Computed properties of MoCr2InB4 (Pmmm)

This crystal was derived from VCr2AlB4 (Pmmm; itself a constructed crystal) by replacing Al by In, then replacing V by Mo.

Method
We optimised the atoms and lattice with plane-wave r2SCAN in our DFT code, keeping the symmetry. For comparison we relaxed it with the hybrid HSE06 (our DFT code) and PBEsol (our DFT code).

Computing times, on virtual CPUs of a shared AMD EPYC server
Method | k-points | One run
r2SCAN (our DFT code) | 14×14×5 | 84 s on 1 CPU
r2SCAN (VASP) | 14×14×5 | not given
PBEsol (our DFT code) | 14×14×5 | 53 s on 1 CPU
r2SCAN+rVV10 (our DFT code) | 14×14×5 | 56 s on 1 CPU
HSE06 (our DFT code) | 11×11×4 | 50 s on 4 CPUs
RPA@r2SCAN (VASP) | n/a | not given
One run is the wall time to compute the 8-atom cell from scratch, at fixed geometry with those k-points, plus any analysis of its bands, orbitals and charges, which differs between methods. The RPA's time for a cell covers about twenty starts of its program, on the primitive cell and several k-meshes, which count as one run.

The properties listed below are for a state with no moment on Cr. HSE06 tends to make a metal's bands too wide and its moments too large, so a GGA is often nearer to measurement. The density of states is a broadened average over interpolated bands, and can be 20% or more from the value at the Fermi level itself.

Structure
data_MoCr2InB4
_symmetry_space_group_name_H-M 'Pmmm'
_symmetry_Int_Tables_number 47
_cell_length_a 2.982
_cell_length_b 3.024
_cell_length_c 8.859
_cell_angle_alpha 90
_cell_angle_beta 90
_cell_angle_gamma 90
loop_
_atom_site_label
_atom_site_fract_x
_atom_site_fract_y
_atom_site_fract_z
B1 0 0.5 0.2133
B2 0.5 0.5 0.1067
In1 0 0.5 0.5
Mo1 0 0 0
Cr1 0.5 0 0.2737

Stability
At 0 K, PBEsol finds no imaginary vibration at the zone centre. The RPA's numerical error is about 5 meV per atom in a crystal with a clear gap and 15 in one without, or at times three times that, so it doesn't resolve smaller differences. Its formation energies count from magnetic elements whose own energies can be 0.1 to 0.2 eV per atom off. In RPA@r2SCAN (VASP), at the r2SCAN geometry, this crystal's formation energy from the elements is −0.249 eV/atom.

Properties
Formation energy (eV/atom): r2SCAN gives −0.200, HSE06 gives −0.010, PBEsol gives −0.311
Volume per atom (Å³): r2SCAN gives 9.98, HSE06 gives 9.85, PBEsol gives 9.86
Bulk modulus (GPa): PBEsol gives 225
Density of states at E_F (states/eV per atom): r2SCAN gives 0.49, HSE06 gives 0.36, PBEsol gives 0.51
Shear modulus (GPa): PBEsol gives 108
Debye temperature from elasticity (K): PBEsol gives 588

It has no band gap in r2SCAN, and the states at the Fermi level are mainly Cr d. It has none in HSE06 either. The machine-learned potential PET-OMat-S disagrees on the shear modulus, giving 72 GPa.